Relaxed surfaces of Zn18Ga3Al20As19S20 (Cm)

Miller indices refer to the conventional cell with roughly a = 17.0 Å, b = 19.6 Å, c = 13.6 Å, beta = 131.7°. A slab's termination, or an adsorbate's site, needn't be the most stable one. Unless it was free, the lattice is the bulk crystal's, which may come from another functional.

A (010) slab (40 Al, 38 As, 6 Ga, 40 S and 36 Zn atoms), relaxed in r2SCAN with the first 64 atoms held:
160
Lattice="12.9217 0 0 -2.4115 13.4545 0 0 0 31.7711" pbc="T T F"
S 0.641 1.314 12.914
S 6.474 4.647 12.943
S -0.606 7.947 12.922
As 8.727 9.656 12.934
S 5.237 11.323 12.941
Al 2.886 1.691 12.955
As 9.896 2.95 12.962
Zn 12.279 3.309 12.984
Al 8.748 5.035 12.966
As 2.895 6.297 12.989
Zn 5.276 6.749 12.967
Al 1.699 8.381 12.957
Zn 11.075 10.145 12.974
Al 7.547 11.803 13.032
As 1.673 13.038 12.98
Zn 4.062 13.4 13.033
S 7.027 1.304 14.935
Al 9.365 1.591 14.935
As 3.478 2.944 14.935
Zn 5.853 3.367 14.935
S -0.003 4.607 14.935
Al 2.272 5.024 14.935
As 9.318 6.316 14.935
Zn 11.696 6.643 14.935
S 5.881 7.997 14.935
Al 8.153 8.44 14.935
As 2.274 9.641 14.935
Zn 4.671 10.095 14.935
S -1.153 11.292 14.935
Al 1.077 11.738 14.935
Ga 8.123 13.026 14.935
Zn 10.388 13.45 14.935
Al 7.547 11.803 16.838
Zn 4.062 13.4 16.836
Al 2.886 1.691 16.915
As 9.896 2.95 16.908
Zn 12.279 3.309 16.885
S 6.474 4.647 16.927
Al 8.748 5.035 16.903
As 2.895 6.297 16.881
Zn 5.276 6.749 16.903
S -0.606 7.947 16.948
Al 1.699 8.381 16.913
As 8.727 9.656 16.935
Zn 11.075 10.145 16.895
S 5.237 11.323 16.929
As 1.673 13.038 16.89
S 0.641 1.314 16.956
Zn 4.637 10.073 18.826
Al 1.09 11.739 18.824
Zn 12.905 0.035 18.857
S 7.057 1.241 18.913
Al 9.375 1.645 18.87
As 3.486 2.966 18.872
Zn 5.852 3.42 18.91
S -0.016 4.674 18.883
Al 2.302 5.078 18.865
As 9.323 6.303 18.916
Ga 11.708 6.717 18.898
S 5.876 7.996 18.886
Al 8.141 8.442 18.896
As 2.264 9.639 18.889
S -1.183 11.381 18.873
As 8.131 13 18.894
As 8.074 12.84 6.627
As 3.419 2.754 6.704
As 9.252 6.131 6.663
As 2.17 9.445 6.72
S 0.003 4.612 7.088
S 5.836 7.987 7.122
S 7.046 1.198 7.249
S -1.207 11.339 7.161
Al 9.311 1.232 7.527
Al 2.195 4.636 7.504
Zn 11.459 6.367 7.537
Al 8.039 8.005 7.49
Al 0.985 11.329 7.512
Zn 5.585 3.077 7.636
Zn 4.375 9.744 7.596
Zn 10.254 13.141 7.587
Al 8.767 5.065 8.798
Al 7.552 11.861 8.813
Al 2.879 1.762 8.867
Al 1.667 8.421 8.884
As 9.975 2.962 9.006
Zn -0.563 3.335 8.976
As 2.908 6.33 9.014
Zn 5.294 6.728 9.033
As 8.727 9.718 8.983
As 1.66 13.05 9.046
S 0.623 1.266 9.074
S 6.498 4.644 9.09
S -0.634 7.949 9.112
Zn 11.106 10.114 9.073
S 5.238 11.379 9.083
Ga 4.05 13.422 9.108
As 3.48 2.926 10.933
As 9.3 6.271 10.897
As 2.238 9.619 10.931
As 8.106 12.965 10.901
S 7.075 1.232 11.014
Al 9.398 1.647 11
Zn 5.852 3.38 11.046
S 0.003 4.659 11
Al 2.315 5.059 11.007
Ga 11.686 6.684 11.045
S 5.876 7.989 11.003
Al 8.147 8.438 10.979
S -1.201 11.37 11.022
Zn 12.877 0.014 11.075
Zn 4.617 10.048 11.102
Al 1.068 11.739 11.06
S 0.631 1.269 20.805
S 6.485 4.643 20.809
Zn 5.22 6.743 20.838
S -0.614 7.96 20.774
Zn 11.073 10.106 20.776
S 5.231 11.368 20.813
Ga 4.027 13.401 20.787
Al 2.892 1.744 20.871
As 9.935 2.881 20.884
Zn 12.318 3.348 20.875
Al 8.755 4.993 20.898
As 2.858 6.243 20.901
Al 1.708 8.36 20.862
As 8.698 9.635 20.924
Al 7.547 11.78 20.865
As 1.635 12.994 20.883
S 7.063 1.197 22.685
S 0.048 4.616 22.744
S -1.19 11.355 22.707
As 3.461 3.065 22.828
Zn 5.849 3.337 22.79
As 9.329 6.305 22.842
S 5.846 7.948 22.776
As 8.169 13.034 22.848
Zn -2.366 13.433 22.799
Al 9.372 1.678 22.949
Zn 11.712 6.598 22.884
As 2.224 9.592 22.884
Zn 4.599 9.94 22.906
Al 8.085 8.411 22.987
Al 1.088 11.733 22.996
Al 2.341 5.32 23.203
Zn 12.116 3.038 24.231
Zn 10.833 9.769 24.22
Al 2.816 1.325 24.315
Al 8.665 4.569 24.344
Zn 3.791 13.076 24.27
Zn 4.864 6.219 24.36
Al 7.43 11.35 24.357
Al 1.552 7.805 24.477
S 0.618 1.229 24.687
S 6.498 4.457 24.701
S -0.708 7.978 24.652
S 5.229 11.311 24.703
As 9.905 2.694 25.092
As 8.64 9.469 25.114
As 1.576 12.859 25.099
Ga 2.804 6.061 25.673

A (010) slab (40 Al, 38 As, 6 Ga, 40 S and 36 Zn atoms), relaxed in r2SCAN with the first 64 atoms held:
160
Lattice="12.9217 0 0 -2.4115 13.4545 0 0 0 31.7682" pbc="T T F"
Al 2.886 1.691 12.931
As 9.896 2.95 12.924
Zn 12.279 3.309 12.901
S 6.474 4.647 12.943
Al 8.748 5.035 12.919
As 2.895 6.297 12.897
Zn 5.276 6.749 12.919
Al 1.699 8.381 12.929
Zn 11.075 10.145 12.911
S 5.237 11.323 12.945
Al 7.547 11.803 12.854
As 1.673 13.038 12.906
Zn 4.062 13.4 12.852
S 0.641 1.314 12.972
S -0.606 7.947 12.964
As 8.727 9.656 12.951
Zn 4.637 10.073 14.842
Al 1.09 11.739 14.84
Zn 12.905 0.035 14.873
S 7.057 1.241 14.929
Al 9.375 1.645 14.886
As 3.486 2.966 14.888
Zn 5.852 3.42 14.926
S -0.016 4.674 14.899
Al 2.302 5.078 14.881
As 9.323 6.303 14.932
Ga 11.708 6.717 14.914
S 5.876 7.996 14.902
Al 8.141 8.442 14.912
As 2.264 9.639 14.905
S -1.183 11.381 14.889
As 8.131 13 14.91
S -0.61 7.968 16.839
Zn -1.814 10.147 16.842
As 1.657 13.031 16.836
S 0.621 1.268 16.866
Al 2.886 1.715 16.857
As 9.931 2.912 16.863
Zn 12.304 3.346 16.926
S 6.483 4.653 16.879
Al 8.757 5.011 16.928
As 2.876 6.273 16.858
Zn 5.238 6.762 16.895
Al 1.708 8.372 16.883
As 8.741 9.693 16.88
S 5.239 11.401 16.869
Al 7.557 11.806 16.887
Ga 4.041 13.444 16.854
Zn 0.021 0.021 18.849
S 7.061 1.219 18.805
Al 9.366 1.654 18.839
As 3.472 2.929 18.817
S -0.018 4.596 18.824
S 5.896 8.041 18.796
Al 8.142 8.418 18.837
As 2.23 9.678 18.844
S -1.192 11.374 18.825
Al 1.081 11.763 18.849
Zn 5.82 3.417 18.857
Al 2.292 5.076 18.914
As 9.339 6.31 18.862
Zn -1.193 6.673 18.916
Zn 4.612 10.036 18.867
As 8.15 13.024 18.871
As 8.05 12.815 6.549
As 3.452 2.778 6.664
As 9.31 6.096 6.683
As 2.132 9.427 6.676
S 0.005 4.659 7.112
S 5.865 7.907 7.064
S -1.245 11.329 7.143
S 7.104 1.216 7.181
Al 8.057 8.017 7.446
Al 2.266 4.667 7.465
Zn 4.364 9.716 7.513
Al 0.953 11.347 7.472
Al 9.323 1.167 7.589
Zn 5.67 3.005 7.556
Ga 11.496 6.383 7.6
Zn 10.167 13.135 7.623
Al 2.896 1.704 8.8
Al 1.692 8.421 8.839
Al 7.517 11.827 8.765
Al 8.743 5.025 8.879
S 0.653 1.311 9.002
As 9.971 2.982 9.012
Zn -0.586 3.29 9.048
As 2.926 6.335 9.005
Zn 5.317 6.711 9.012
As 8.73 9.68 8.958
Zn 11.086 10.129 9.048
S 5.219 11.272 8.992
As 1.696 13.041 8.973
Zn 4.092 13.385 9.044
S 6.481 4.63 9.059
S -0.609 7.941 9.095
Ga 8.069 12.928 10.809
As 3.468 2.897 10.89
As 9.303 6.288 10.912
As 2.254 9.617 10.91
Zn 12.744 0.038 10.979
S 7.045 1.29 11.014
Al 9.388 1.575 10.965
Zn 5.848 3.327 11.023
S 0.022 4.61 11.001
Al 2.3 5.009 10.957
S 5.88 7.989 10.988
Al 8.146 8.434 10.96
Zn 4.658 10.086 10.98
S -1.161 11.307 11.006
Al 1.074 11.743 10.951
Zn 11.683 6.621 11.055
Zn 11.104 10.054 20.745
Zn 4.017 13.348 20.713
S 0.624 1.262 20.781
Al 2.891 1.706 20.808
Zn -0.597 3.359 20.788
S 6.505 4.58 20.763
Al 8.741 5.016 20.817
Zn 5.077 6.765 20.789
S -0.622 8.017 20.755
Al 1.721 8.303 20.803
S 5.277 11.338 20.768
Al 7.555 11.736 20.811
As 9.92 2.89 20.858
As 8.723 9.624 20.879
As 1.637 13.015 20.857
Ga 2.814 6.201 20.959
S 7.058 1.214 22.673
Zn 5.831 3.401 22.72
Zn -1.163 6.658 22.725
Zn 4.669 10.017 22.72
S -1.186 11.357 22.709
As 3.475 2.953 22.81
S -0.036 4.544 22.776
As 9.363 6.314 22.795
S 5.908 8.039 22.767
As 2.304 9.709 22.756
As 8.181 13.063 22.763
Zn -2.349 13.438 22.756
Al 9.358 1.694 22.929
Al 1.077 11.752 22.89
Al 2.262 5.1 23.003
Al 8.151 8.431 22.968
Zn 4.912 6.408 24.146
Al 1.656 7.894 24.179
Zn 10.925 9.732 24.212
Ga 3.83 13.11 24.168
Al 2.802 1.29 24.322
Zn 12.031 2.989 24.255
Al 8.62 4.62 24.297
Al 7.521 11.394 24.303
S 6.422 4.602 24.625
S -0.562 7.943 24.587
S 0.61 1.18 24.704
S 5.26 11.386 24.656
As 9.799 2.7 25.093
As 8.707 9.505 25.104
As 1.644 12.823 25.085
As 2.795 6.087 25.219

A (11-1) slab (20 Al, 19 As, 3 Ga, 20 S and 18 Zn atoms), relaxed in r2SCAN with the first 30 atoms held:
80
Lattice="12.9217 0 0 5.2551 11.9415 0 0 0 25.0542" pbc="T T F"
Al 10.552 10.207 10.515
As 5.883 0.569 10.616
Zn 7.649 7.622 10.786
S 8.288 9.964 10.89
Al 4.704 5.004 11.042
As 5.288 7.377 11.211
Zn 1.828 2.469 11.381
S 2.393 4.808 11.489
Al 17.032 11.811 11.683
As 12.352 2.213 11.756
Ga 14.119 9.234 11.939
S 14.727 11.538 12.022
Al 11.168 6.609 12.214
As 11.735 8.985 12.271
Zn 8.231 4.117 12.444
S 8.895 6.447 12.538
Al 5.309 1.537 12.748
As 5.883 3.875 12.87
Zn 7.688 10.899 13.037
S 3.037 1.287 13.115
Al 4.713 8.337 13.312
As 5.307 10.663 13.423
Zn 14.715 5.672 13.591
S 15.317 8.095 13.636
Al 11.777 3.138 13.911
As 12.342 5.479 13.985
Zn 8.852 0.524 14.233
S 9.472 2.922 14.29
As 6.474 0.34 14.504
Al 11.159 9.934 14.453
As 4.467 7.869 7.01
As 11.539 2.67 7.564
S 14.454 5.169 7.603
Al 3.687 5.675 7.588
Zn 6.251 6.505 7.836
Zn 13.835 2.991 8.063
As 10.995 9.574 8.138
S 14.137 11.882 8.165
Al 11.037 0.475 8.255
Ga 5.301 4.235 8.606
Zn 13.315 9.761 8.602
S 8.437 6.671 8.75
Al 10.603 7.354 8.775
Zn 7.602 4.432 9.124
S 2.45 1.583 9.197
Al 4.715 2.043 9.155
Al 4.149 8.477 9.349
As 17.614 10.863 9.471
Zn 6.974 11.392 9.688
Zn 14.132 5.971 9.804
S 14.751 8.35 9.84
Al 11.186 3.332 9.902
As 11.758 5.716 10.036
Zn 8.271 0.795 10.281
S 8.941 3.09 10.415
S 8.864 9.675 14.632
Zn 8.302 7.324 14.742
As 5.907 7.112 15.033
Al 5.331 4.753 15.112
Zn 2.374 2.256 15.336
S 3.03 4.549 15.27
As 12.943 1.948 15.665
Al 17.517 11.525 15.687
S 15.28 11.331 15.834
Zn 14.429 9.179 16.074
Al 11.713 6.522 16.218
Al 5.617 1.626 16.316
S 9.418 6.147 16.359
As 12.087 8.908 16.393
Zn 7.872 10.866 16.429
Ga 8.786 3.901 16.456
Al 4.976 8.448 16.795
S 3.575 1.023 16.925
As 6.412 3.743 17.05
Zn 14.9 5.807 17
Al 11.995 3.404 17.369
S 15.865 7.865 17.428
As 5.812 10.52 17.567
S 9.985 2.785 17.969
As 12.861 5.458 18.123

A (001) slab (40 Al, 38 As, 6 Ga, 40 S and 36 Zn atoms), relaxed in r2SCAN with the first 80 atoms held:
160
Lattice="13.0466 0 0 -1.8756 12.9111 0 0 0 33.2982" pbc="T T F"
S 6.549 1.535 12.021
S 0.577 6.701 12.021
S 3.592 4.151 12.073
S 10.697 9.316 12.067
S 7.682 11.925 12.067
Zn 9.009 1.28 12.365
Zn 5.994 3.946 12.368
Zn 3.044 6.499 12.368
Zn -0.029 9.099 12.365
Zn 10.051 11.616 12.378
As 3.025 0.522 13.317
As 0.082 3.069 13.317
As 10.152 5.683 13.316
Ga 7.149 8.263 13.294
As 4.165 10.864 13.316
Al 5.393 0.226 13.599
Al 2.461 2.844 13.609
Al -0.551 5.369 13.599
Al 9.45 8.014 13.593
Al 6.572 10.504 13.593
S 9.535 1.98 14.62
S 6.559 4.492 14.608
S 3.502 7.137 14.608
S 0.589 9.721 14.62
S 10.645 12.303 14.623
Zn 6.017 6.955 14.818
Zn 11.919 1.705 14.915
Zn 8.921 4.316 14.876
Zn 2.989 9.449 14.876
Zn -0.026 12.041 14.915
As 6.01 0.929 15.833
As 3.047 3.522 15.84
As 0.055 6.081 15.833
As 10.156 8.68 15.844
As 7.13 11.298 15.844
Al 8.385 0.666 16.13
Al 5.429 3.249 16.145
Al 2.435 5.84 16.145
Al -0.546 8.394 16.13
Al 9.501 10.981 16.14
S 12.503 2.416 17.153
S 9.519 4.983 17.156
S 6.574 7.598 17.234
S 3.563 10.137 17.156
S 0.593 12.72 17.153
Zn 11.886 4.734 17.418
Zn 8.928 7.323 17.394
Zn 5.963 9.888 17.394
Zn 2.976 12.443 17.418
Zn 1.873 2.165 17.451
As 8.997 1.404 18.378
As 6.014 3.964 18.387
As 3.058 6.522 18.387
As 0.096 9.105 18.378
As 10.128 11.705 18.366
Al 11.404 1.11 18.705
Al 8.382 3.743 18.727
Al 5.446 6.294 18.718
Al 2.499 8.833 18.727
Al -0.541 11.446 18.705
S 2.463 2.847 19.646
S 5.493 0.268 19.708
S -0.525 5.474 19.708
S 9.601 8.021 19.725
S 6.557 10.654 19.725
Ga 7.837 0.035 20.002
Zn 4.825 2.67 20.046
Zn 1.949 5.159 20.046
Ga -1.092 7.76 20.002
Zn 9.001 10.403 20.039
As 12.013 1.821 20.894
As 9.04 4.406 20.945
As 3.06 9.58 20.945
As 0.075 12.15 20.894
As 6.045 6.987 20.952
Al 1.374 1.588 21.312
Al 11.413 4.126 21.287
Al 8.422 6.712 21.274
Al 5.431 9.3 21.274
Al 2.442 11.888 21.287
S 10.687 3.322 7.049
S 7.736 5.894 7.048
S 4.721 8.503 7.048
S 1.751 11.054 7.049
S 0.67 0.775 7.054
Zn 6.806 7.867 7.747
Zn 2.702 0.087 7.787
Zn -0.302 2.687 7.787
Zn 9.794 5.269 7.797
As 11.185 9.923 7.831
Zn 3.806 10.45 7.797
As 8.212 12.495 7.831
As 7.102 2.163 7.936
As 4.119 4.76 7.905
As 1.12 7.339 7.936
Al 9.497 1.832 8.431
Al 6.455 4.492 8.41
Al 3.517 7.034 8.41
Al 0.448 9.662 8.431
Al 10.558 12.202 8.377
S 7.753 8.961 9.536
S 3.653 1.167 9.639
S 0.63 3.783 9.639
S 10.743 6.343 9.633
S 4.733 11.543 9.633
Ga 6.069 0.977 9.709
Zn 3.143 3.632 9.736
Ga 0.095 6.146 9.709
Zn 10.215 8.857 9.703
Zn 7.297 11.382 9.703
As 0.04 0.047 10.694
As 10.109 2.639 10.715
As 7.153 5.258 10.713
As 4.175 7.835 10.713
As 1.159 10.383 10.715
Al 6.588 7.614 10.981
Al 12.483 2.36 11.089
Al 9.541 4.956 11.094
Al 3.533 10.155 11.094
Al 0.541 12.693 11.089
S 8.392 0.603 22.251
S 5.451 3.194 22.293
S 2.377 5.854 22.293
S -0.61 8.391 22.251
S 9.502 10.982 22.301
Zn 10.833 0.386 22.432
Zn 7.772 2.955 22.374
Zn 4.77 5.513 22.409
Zn 1.807 8.116 22.374
Zn -1.176 10.776 22.432
Ga 2.106 2.434 23.52
As 11.93 4.91 23.51
As 8.922 7.429 23.541
As 6.069 9.897 23.541
As 3.144 12.512 23.51
Al 4.374 1.878 24.033
Al 1.23 4.599 24.033
Al 11.283 7.193 24.01
Al 5.496 12.2 24.01
Al 8.465 9.783 24.067
Zn 7.501 5.767 24.429
Zn 4.628 8.252 24.429
Zn 10.641 3.225 24.513
Zn 1.662 10.994 24.513
S 11.351 1.06 24.703
S 8.339 3.597 24.71
S 2.36 8.769 24.71
S -0.582 11.386 24.703
Zn 0.81 0.936 24.774
S 5.216 6.029 24.761
Al 3.734 4.316 25.478
Al 11.099 9.813 25.61
Al 8.116 12.395 25.61
Al 7.062 2.102 25.85
Al 1.065 7.29 25.85
As 11.838 7.675 26.343
As 5.893 12.819 26.343
As 4.836 2.422 26.427
As 1.702 5.134 26.427
As 8.943 10.336 26.422

A (110) slab (20 Al, 19 As, 3 Ga, 20 S and 18 Zn atoms), relaxed in r2SCAN with the first 30 atoms held:
80
Lattice="13.0466 0 0 5.9663 12.2981 0 0 0 24.6555" pbc="T T F"
S 11.477 9.675 10.402
S 8.435 3.46 10.455
Zn 10.797 3.584 10.751
Ga 13.83 9.759 10.774
As 1.957 1.593 10.91
As 4.933 7.727 10.893
Al 4.336 1.709 11.259
Al 7.322 7.873 11.267
S 11.395 5.845 11.477
S 14.39 11.958 11.454
Zn 13.762 5.923 11.83
As 4.923 3.936 11.949
As 7.921 10.111 11.946
Zn 16.85 12.099 11.857
Al 7.305 4.036 12.346
Al 10.298 10.224 12.355
S 11.411 2.061 12.542
S 14.398 8.234 12.502
Zn 13.795 2.151 12.935
As 4.901 0.165 13.019
As 7.89 6.292 13.011
Zn 16.871 8.337 12.952
Al 7.268 0.233 13.422
Al 10.257 6.451 13.385
S 14.378 4.403 13.601
S 17.399 10.583 13.566
Zn 3.748 4.509 13.976
Zn 6.721 10.667 13.997
As 7.886 2.476 14.092
As 10.916 8.659 14.08
As 8.725 0.966 7.197
S 2.551 2.592 7.162
S 5.398 8.713 7.229
As 11.921 7.151 7.417
Zn 4.529 2.837 8.088
Zn 7.377 8.994 8.098
Al 10.736 0.786 8.249
Al 12.492 5.038 8.158
S 8.434 11.036 8.249
S 5.474 4.919 8.255
Al 14.07 7.404 8.508
As 14.901 9.598 8.613
As 12.05 2.852 8.75
Al 1.445 2.966 9.013
Al 17.332 9.271 9.063
Zn 10.472 11.347 9.115
Zn 7.52 5.116 9.181
S 5.505 1.095 9.35
S 8.486 7.255 9.32
Zn 8.021 1.006 9.416
Zn 10.896 7.328 9.65
As 14.866 5.397 9.694
As 17.916 11.571 9.751
Al 4.322 5.508 10.148
Al 7.277 11.678 10.144
Al 10.298 2.605 14.565
S 4.286 6.716 14.563
Al 13.36 8.658 14.553
S 1.336 0.622 14.689
Zn 6.614 6.955 14.999
Zn 3.69 0.565 15.115
As 14.04 10.958 15.123
As 10.844 4.925 15.21
Zn 6.615 3.646 15.729
Al 13.275 5.099 15.669
Al 16.527 11.202 15.659
S 4.339 2.937 15.756
S 6.85 9.169 15.801
Zn 9.349 9.024 16.049
Al 13.126 1.656 16.28
Zn 12.032 11.062 16.272
As 13.912 7.304 16.448
As 10.818 1.166 16.473
Ga 9.315 6.489 16.547
Al 16.336 6.837 16.712
Ga 4.464 9.09 16.724
S 7.15 5.536 16.817
S 9.941 11.242 16.838
Al 2.997 4.284 17.041
As 13.831 3.53 17.533
